Relaxed structures from a DFT study of these cases:
- MoO2Br2 adsorbed on a full inhibitor layer of acetic acid (bound by AcOH + NH2* → C2H3O2* + NH3; 4.3 per nm²) on amorphous Si3N4 with 4.3 NH2 and 4.3 NH per nm²
- the reaction MoO2Br2 → MoO2Br2* (in which the surface's Si-N bond parts) at a full inhibitor layer of acetic acid (bound by AcOH + NH2* → C2H3O2* + NH3; 4.3 per nm²) on amorphous Si3N4 with 4.3 NH2 and 4.3 NH per nm²
- the reaction N-H* + MoO2Br2 → N-MoO2Br* + HBr at a full inhibitor layer of acetic acid (bound by AcOH + NH2* → C2H3O2* + NH3; 4.3 per nm²) on amorphous Si3N4 with 4.3 NH2 and 4.3 NH per nm²
- the reaction [C2H3O2]* + MoO2Br2 → Br* + [C2H3O2]MoO2Br at a full inhibitor layer of acetic acid (bound by AcOH + NH2* → C2H3O2* + NH3; 4.3 per nm²) on amorphous Si3N4 with 4.3 NH2 and 4.3 NH per nm²
- MoO2Br2 adsorbed on a full inhibitor layer of acetic acid (bound by AcOH + NH2* → C2H3O2* + NH3; 4.3 per nm²), less one molecule per cell, on amorphous Si3N4 with 4.3 NH2 and 4.3 NH per nm²
- the reaction MoO2Br2 → MoO2Br2* (in which the surface's Si-N bond parts) at a full inhibitor layer of acetic acid (bound by AcOH + NH2* → C2H3O2* + NH3; 4.3 per nm²), less one molecule per cell, on amorphous Si3N4 with 4.3 NH2 and 4.3 NH per nm²
- the reaction N-H* + MoO2Br2 → N-MoO2Br* + HBr at a full inhibitor layer of acetic acid (bound by AcOH + NH2* → C2H3O2* + NH3; 4.3 per nm²), less one molecule per cell, on amorphous Si3N4 with 4.3 NH2 and 4.3 NH per nm²
- the reaction [C2H3O2]* + MoO2Br2 → Br* + [C2H3O2]MoO2Br at a full inhibitor layer of acetic acid (bound by AcOH + NH2* → C2H3O2* + NH3; 4.3 per nm²), less one molecule per cell, on amorphous Si3N4 with 4.3 NH2 and 4.3 NH per nm²

They can include metastable forms and reference structures, such as a clean host or a free molecule. Learned potentials proposed many of the starting structures, and made any amorphous part.

A slab (C8H32N42O8Si31), relaxed in r2SCAN+rVV10 with the first 39 atoms held:
121
Lattice="10.7284 0 0 0.5929 10.8538 0 0 0 25" pbc="T T F"
H 2.188 4.547 6
H 5.754 2.33 6.18
H 10.494 4.261 6.169
H 3.997 7.335 6.398
H 6.981 8.052 6.418
H 3.483 2.948 6.589
H 6.258 10.457 6.727
H 5.228 4.859 6.786
Si 1.007 4.577 6.898
H 1.956 8.568 7.009
H 10.335 1.802 7.179
N 3.734 6.919 7.282
Si 5.192 1.868 7.478
N 3.711 2.662 7.536
N 8.811 6.255 7.483
H 2.967 10.382 7.474
N 5.474 0.144 7.553
H 8.732 0.884 7.606
H 11.187 8.916 7.608
N 0.959 6.191 7.706
Si 7.428 7.49 7.714
N 8.138 0.096 7.828
Si 4.791 5.75 7.882
Si 2.231 7.385 7.867
N 10.335 8.554 8.019
N 1.193 3.546 8.275
Si 10.277 6.88 8.401
N 3.258 10.443 8.433
Si 10.619 2.415 8.501
N 6.178 6.616 8.522
Si 6.697 0.455 8.707
N 6.376 2.136 8.839
Si 2.889 3.427 8.774
Si 9.291 9.658 8.783
Si 8.696 4.95 8.914
N 7.897 8.588 8.904
N 9.094 3.269 8.985
N 3.942 4.813 9.137
N 2.371 7.853 9.543
Si 2.263 0.797 9.617
N 0.541 1.143 9.568
Si 3.485 9.262 9.636
Si 7.494 3.032 9.834
N 9.793 5.964 9.788
N 7.271 4.74 9.883
N 3.083 2.266 9.997
N 4.981 8.638 10.031
Si 6.641 8.913 10.039
Si 6.418 6.193 10.211
N 7.105 10.527 10.342
N 9.646 10.523 10.316
Si 3.928 5.091 10.83
N 3.418 10.561 10.81
Si 10.524 0.272 10.905
Si 1.96 7.071 11.104
N 7.06 7.571 11.074
N 5.007 6.292 11.236
N 2.295 5.34 11.271
Si 10.033 5.748 11.446
N 7.766 2.469 11.454
Si 8.426 10.335 11.511
Si 3.665 2.454 11.619
N 4.654 3.799 11.637
Si 4.689 7.939 11.639
N 0.958 9.686 11.619
N 11.103 7.059 11.743
N 10.512 4.113 11.816
N 3.026 7.994 12.149
N 4.746 1.261 12.192
N 10.49 1.359 12.285
Si 9.425 2.762 12.326
Si 1.435 4.231 12.32
Si 4.378 10.706 12.26
Si 10.633 8.573 12.428
N 8.95 8.86 12.373
Si 6.452 1.742 12.498
N 8.716 6.001 12.518
Si 7.938 7.493 12.499
N 2.215 2.703 12.563
H 4.898 4.108 12.575
N 5.276 9.274 12.606
N 7.388 0.385 12.89
Si 2.131 9.363 12.851
Si 1.292 1.388 13.213
N 2.941 10.829 13.317
H 8.852 5.596 13.44
H 5.564 9.147 13.567
H 7.825 10.703 13.731
O 6.236 2.788 13.806
O 1.341 4.937 13.866
O 6.998 7.558 13.896
N 0.854 8.793 13.877
N 9.08 3.063 13.974
O 3.544 5.291 14.136
H 8.318 3.69 14.192
H 8.995 2.227 14.536
C 2.406 5.348 14.557
H 0.945 8.1 14.604
O 0.747 1.706 14.752
C 5.849 2.279 15.005
C 7.03 6.803 15.013
O 5.739 1.09 15.193
O 7.903 6.001 15.255
H 4.972 6.631 15.385
H 4.852 4.024 15.645
O 2.555 2.622 15.733
C 1.383 2.333 15.757
C 2.059 5.879 15.917
C 5.845 7.065 15.884
C 5.624 3.35 16.017
H 0.985 5.995 16.049
H 5.676 8.137 15.993
H 6.539 3.934 16.14
H 2.574 6.825 16.083
H 10.433 3.367 16.499
H 2.435 5.163 16.651
C 0.437 2.648 16.874
H 5.981 6.597 16.855
H 5.313 2.908 16.958
H 10.616 1.751 17.163
H 0.972 3.058 17.725

A slab (Br2C8H32MoN42O10Si31), relaxed in r2SCAN+rVV10 with the first 39 atoms held:
126
Lattice="10.7284 0 0 0.5929 10.8538 0 0 0 25" pbc="T T F"
H 2.188 4.547 6
H 5.754 2.33 6.18
H 10.494 4.261 6.169
H 3.997 7.335 6.398
H 6.981 8.052 6.418
H 3.483 2.948 6.589
H 6.258 10.457 6.727
H 5.228 4.859 6.786
Si 1.007 4.577 6.898
H 1.956 8.568 7.009
H 10.335 1.802 7.179
N 3.734 6.919 7.282
Si 5.192 1.868 7.478
N 3.711 2.662 7.536
N 8.811 6.255 7.483
H 2.967 10.382 7.474
N 5.474 0.144 7.553
H 8.732 0.884 7.606
H 11.187 8.916 7.608
N 0.959 6.191 7.706
Si 7.428 7.49 7.714
N 8.138 0.096 7.828
Si 4.791 5.75 7.882
Si 2.231 7.385 7.867
N 10.335 8.554 8.019
N 1.193 3.546 8.275
Si 10.277 6.88 8.401
N 3.258 10.443 8.433
Si 10.619 2.415 8.501
N 6.178 6.616 8.522
Si 6.697 0.455 8.707
N 6.376 2.136 8.839
Si 2.889 3.427 8.774
Si 9.291 9.658 8.783
Si 8.696 4.95 8.914
N 7.897 8.588 8.904
N 9.094 3.269 8.985
N 3.942 4.813 9.137
N 2.371 7.853 9.543
Si 2.236 0.798 9.615
N 0.521 1.12 9.603
Si 3.472 9.266 9.63
Si 7.496 3.034 9.835
N 9.794 5.967 9.79
N 7.265 4.74 9.875
N 3.073 2.262 9.991
N 4.976 8.675 10.026
Si 6.64 8.912 10.029
Si 6.396 6.183 10.201
N 7.14 10.526 10.32
N 9.732 10.426 10.361
Si 3.909 5.11 10.827
N 3.341 10.546 10.813
Si 10.558 0.235 11.032
Si 1.96 7.105 11.117
N 7.016 7.559 11.054
N 4.98 6.313 11.216
N 2.284 5.38 11.27
N 7.786 2.485 11.455
Si 10.03 5.752 11.451
Si 8.427 10.321 11.496
Si 3.685 2.481 11.597
N 4.668 3.829 11.619
Si 4.693 7.958 11.634
N 11.096 7.089 11.732
N 10.53 4.14 11.837
N 4.788 1.274 12.096
N 3.021 8.035 12.141
N 0.859 9.699 12.12
Si 4.399 10.745 12.213
N 10.538 1.415 12.303
Si 9.439 2.785 12.344
Si 1.453 4.278 12.345
N 8.833 8.834 12.31
Si 6.477 1.741 12.49
N 8.708 6.015 12.513
Si 7.853 7.462 12.498
Si 10.472 8.476 12.493
N 2.257 2.763 12.561
H 4.885 4.134 12.567
N 5.266 9.304 12.592
N 7.416 0.384 12.866
Si 2.278 9.374 13.055
Si 1.349 1.454 13.217
N 2.434 0.09 13.282
H 8.734 5.508 13.393
H 5.619 9.216 13.535
H 7.881 10.717 13.722
O 6.214 2.732 13.824
O 1.402 4.952 13.898
O 6.924 7.546 13.883
N 9.05 3.074 13.973
O 3.621 5.264 14.086
O 10.52 8.138 14.137
H 8.205 3.564 14.226
H 9.248 2.324 14.619
C 2.515 5.252 14.588
N 2.042 8.93 14.728
O 0.777 1.744 14.752
C 6.74 6.669 14.907
C 5.782 2.144 14.978
O 7.323 5.619 14.988
O 5.619 0.949 15.058
H 2.786 9.353 15.276
H 4.768 7.253 15.361
O 2.691 2.37 15.746
H 4.962 3.944 15.72
Mo 11.068 8.824 15.744
C 1.508 2.145 15.815
O 10.338 10.329 15.786
C 5.73 7.188 15.876
C 2.262 5.539 16.032
C 5.594 3.13 16.076
H 6.008 8.191 16.204
H 6.561 3.57 16.328
H 1.201 5.604 16.257
H 2.768 6.46 16.322
H 2.702 4.721 16.607
H 5.645 6.518 16.727
H 10.634 3.066 16.842
H 5.149 2.64 16.935
C 0.656 2.294 17.033
Br 9.671 7.258 17.033
H 0.121 1.362 17.222
Br 1.876 9.107 17.707
H 1.264 2.566 17.891

A slab (C8H32N42O8Si31), relaxed in r2SCAN+rVV10 with the first 39 atoms held:
121
Lattice="10.7284 0 0 0.5929 10.8538 0 0 0 25" pbc="T T F"
H 2.188 4.547 6
H 5.754 2.33 6.18
H 10.494 4.261 6.169
H 3.997 7.335 6.398
H 6.981 8.052 6.418
H 3.483 2.948 6.589
H 6.258 10.457 6.727
H 5.228 4.859 6.786
Si 1.007 4.577 6.898
H 1.956 8.568 7.009
H 10.335 1.802 7.179
N 3.734 6.919 7.282
Si 5.192 1.868 7.478
N 3.711 2.662 7.536
N 8.811 6.255 7.483
H 2.967 10.382 7.474
N 5.474 0.144 7.553
H 8.732 0.884 7.606
H 11.187 8.916 7.608
N 0.959 6.191 7.706
Si 7.428 7.49 7.714
N 8.138 0.096 7.828
Si 4.791 5.75 7.882
Si 2.231 7.385 7.867
N 10.335 8.554 8.019
N 1.193 3.546 8.275
Si 10.277 6.88 8.401
N 3.258 10.443 8.433
Si 10.619 2.415 8.501
N 6.178 6.616 8.522
Si 6.697 0.455 8.707
N 6.376 2.136 8.839
Si 2.889 3.427 8.774
Si 9.291 9.658 8.783
Si 8.696 4.95 8.914
N 7.897 8.588 8.904
N 9.094 3.269 8.985
N 3.942 4.813 9.137
N 2.371 7.853 9.543
Si 2.258 0.796 9.616
N 0.538 1.138 9.564
Si 3.481 9.262 9.638
Si 7.493 3.033 9.832
N 9.799 5.96 9.781
N 7.271 4.741 9.886
N 3.081 2.265 9.995
N 4.979 8.643 10.025
Si 6.638 8.922 10.037
Si 6.422 6.201 10.214
N 7.111 10.532 10.348
N 9.649 10.506 10.317
Si 3.934 5.091 10.828
N 3.409 10.563 10.813
Si 10.523 0.261 10.905
Si 1.963 7.073 11.105
N 7.039 7.592 11.086
N 5.011 6.289 11.237
N 2.306 5.342 11.281
Si 10.03 5.75 11.442
N 7.762 2.457 11.451
Si 8.435 10.314 11.518
Si 3.663 2.452 11.614
N 4.656 3.794 11.635
Si 4.704 7.942 11.637
N 0.953 9.682 11.639
N 11.105 7.053 11.735
N 10.521 4.107 11.788
N 3.035 7.996 12.143
N 4.738 1.258 12.194
N 10.478 1.37 12.265
Si 9.415 2.778 12.287
Si 1.436 4.224 12.299
Si 4.361 10.707 12.267
Si 10.638 8.556 12.448
N 8.956 8.841 12.382
Si 6.446 1.715 12.483
N 8.716 6.003 12.498
Si 7.933 7.483 12.509
N 2.217 2.699 12.562
H 4.918 4.099 12.569
N 5.262 9.285 12.609
N 7.394 0.372 12.888
Si 2.131 9.353 12.862
Si 1.265 1.394 13.206
H 8.587 5.317 13.239
N 2.919 10.838 13.323
H 5.616 9.171 13.548
O 6.271 2.76 13.797
H 7.957 10.745 13.774
N 9.024 3.324 13.862
O 1.271 4.906 13.857
O 6.952 7.534 13.872
N 0.877 8.749 13.88
O 3.462 5.169 14.268
H 9.787 3.764 14.359
H 8.447 2.78 14.482
C 2.304 5.232 14.631
H 0.963 8.075 14.624
O 0.913 1.904 14.762
C 5.854 2.293 14.996
C 7.071 6.903 15.063
O 5.643 1.121 15.205
O 9.932 0.541 15.32
O 8.037 6.257 15.384
H 4.992 6.663 15.382
C 10.687 1.433 15.597
H 4.933 4.077 15.66
C 5.847 7.109 15.9
C 5.719 3.395 15.996
H 6.643 3.976 16.031
C 1.885 5.647 16.011
H 0.873 6.049 16.023
H 5.648 8.176 16.012
H 2.598 6.358 16.424
H 1.897 4.754 16.642
H 10.405 3.23 16.704
C 10.684 2.19 16.894
H 5.978 6.648 16.875
H 5.479 2.987 16.974
H 0.955 2.2 17.331
H 9.973 1.742 17.582

A slab (BrC6H29N42O6Si31), relaxed in r2SCAN+rVV10 with the first 39 atoms held:
115
Lattice="10.7284 0 0 0.5929 10.8538 0 0 0 25" pbc="T T F"
H 2.188 4.547 6
H 5.754 2.33 6.18
H 10.494 4.261 6.169
H 3.997 7.335 6.398
H 6.981 8.052 6.418
H 3.483 2.948 6.589
H 6.258 10.457 6.727
H 5.228 4.859 6.786
Si 1.007 4.577 6.898
H 1.956 8.568 7.009
H 10.335 1.802 7.179
N 3.734 6.919 7.282
Si 5.192 1.868 7.478
N 3.711 2.662 7.536
N 8.811 6.255 7.483
H 2.967 10.382 7.474
N 5.474 0.144 7.553
H 8.732 0.884 7.606
H 11.187 8.916 7.608
N 0.959 6.191 7.706
Si 7.428 7.49 7.714
N 8.138 0.096 7.828
Si 4.791 5.75 7.882
Si 2.231 7.385 7.867
N 10.335 8.554 8.019
N 1.193 3.546 8.275
Si 10.277 6.88 8.401
N 3.258 10.443 8.433
Si 10.619 2.415 8.501
N 6.178 6.616 8.522
Si 6.697 0.455 8.707
N 6.376 2.136 8.839
Si 2.889 3.427 8.774
Si 9.291 9.658 8.783
Si 8.696 4.95 8.914
N 7.897 8.588 8.904
N 9.094 3.269 8.985
N 3.942 4.813 9.137
N 2.371 7.853 9.543
Si 2.258 0.797 9.615
N 0.538 1.147 9.576
Si 3.478 9.261 9.637
Si 7.49 3.034 9.836
N 9.805 5.957 9.783
N 7.27 4.741 9.884
N 3.078 2.267 9.997
N 4.977 8.645 10.029
Si 6.636 8.919 10.034
Si 6.42 6.199 10.213
N 7.11 10.53 10.341
N 9.651 10.521 10.316
Si 3.932 5.089 10.828
N 3.41 10.562 10.807
Si 10.525 0.27 10.915
Si 1.963 7.074 11.107
N 7.033 7.59 11.083
N 5.008 6.288 11.232
N 2.303 5.342 11.275
Si 10.034 5.752 11.447
N 7.755 2.466 11.465
Si 8.435 10.314 11.507
Si 3.665 2.451 11.612
N 4.654 3.797 11.645
Si 4.705 7.938 11.639
N 0.956 9.686 11.632
N 11.106 7.06 11.744
N 10.527 4.109 11.807
N 3.033 7.996 12.147
N 4.743 1.25 12.168
N 10.48 1.375 12.296
Si 9.408 2.79 12.307
Si 1.444 4.235 12.315
Si 4.371 10.699 12.251
Si 10.634 8.566 12.448
N 8.953 8.843 12.364
Si 6.444 1.705 12.483
N 8.708 6 12.485
Si 7.933 7.484 12.501
N 2.223 2.701 12.573
H 4.881 4.113 12.586
N 5.272 9.279 12.61
N 7.404 0.371 12.883
Si 2.133 9.356 12.861
Si 1.288 1.387 13.218
H 8.593 5.295 13.215
N 2.939 10.831 13.311
H 5.531 9.151 13.579
H 7.852 10.691 13.727
O 6.202 2.677 13.857
N 8.953 3.35 13.86
O 1.316 4.934 13.857
O 6.944 7.503 13.864
N 0.858 8.796 13.885
O 3.516 5.212 14.223
H 8.247 2.862 14.386
H 9.732 3.583 14.463
C 2.366 5.292 14.603
H 0.914 8.147 14.654
C 5.661 2.101 14.959
O 5.565 0.902 15.086
C 7.411 7.284 15.116
Br 0.831 1.819 15.374
O 8.585 7.158 15.362
H 5.505 4.102 15.747
H 5.477 6.626 15.733
H 4.107 3.047 16.001
C 5.199 3.088 15.982
C 1.963 5.762 15.968
H 0.973 6.215 15.963
C 6.293 7.244 16.112
H 5.901 8.257 16.237
H 2.712 6.443 16.366
H 1.913 4.884 16.619
H 5.557 2.778 16.963
H 6.654 6.881 17.069

A molecule (BrC2H3MoO4), relaxed in r2SCAN+rVV10:
11
BrC2H3MoO4
C -1.871 -0.263 0.903
C -0.558 -0.107 0.237
O -0.092 -0.983 -0.56
O 0.183 0.911 0.435
H -1.701 -0.409 1.971
H -2.411 -1.112 0.497
H -2.445 0.656 0.791
Mo 1.697 0.127 -0.893
O 2.733 -1.122 -0.464
O 1.549 0.154 -2.565
Br 2.915 2.148 -0.351
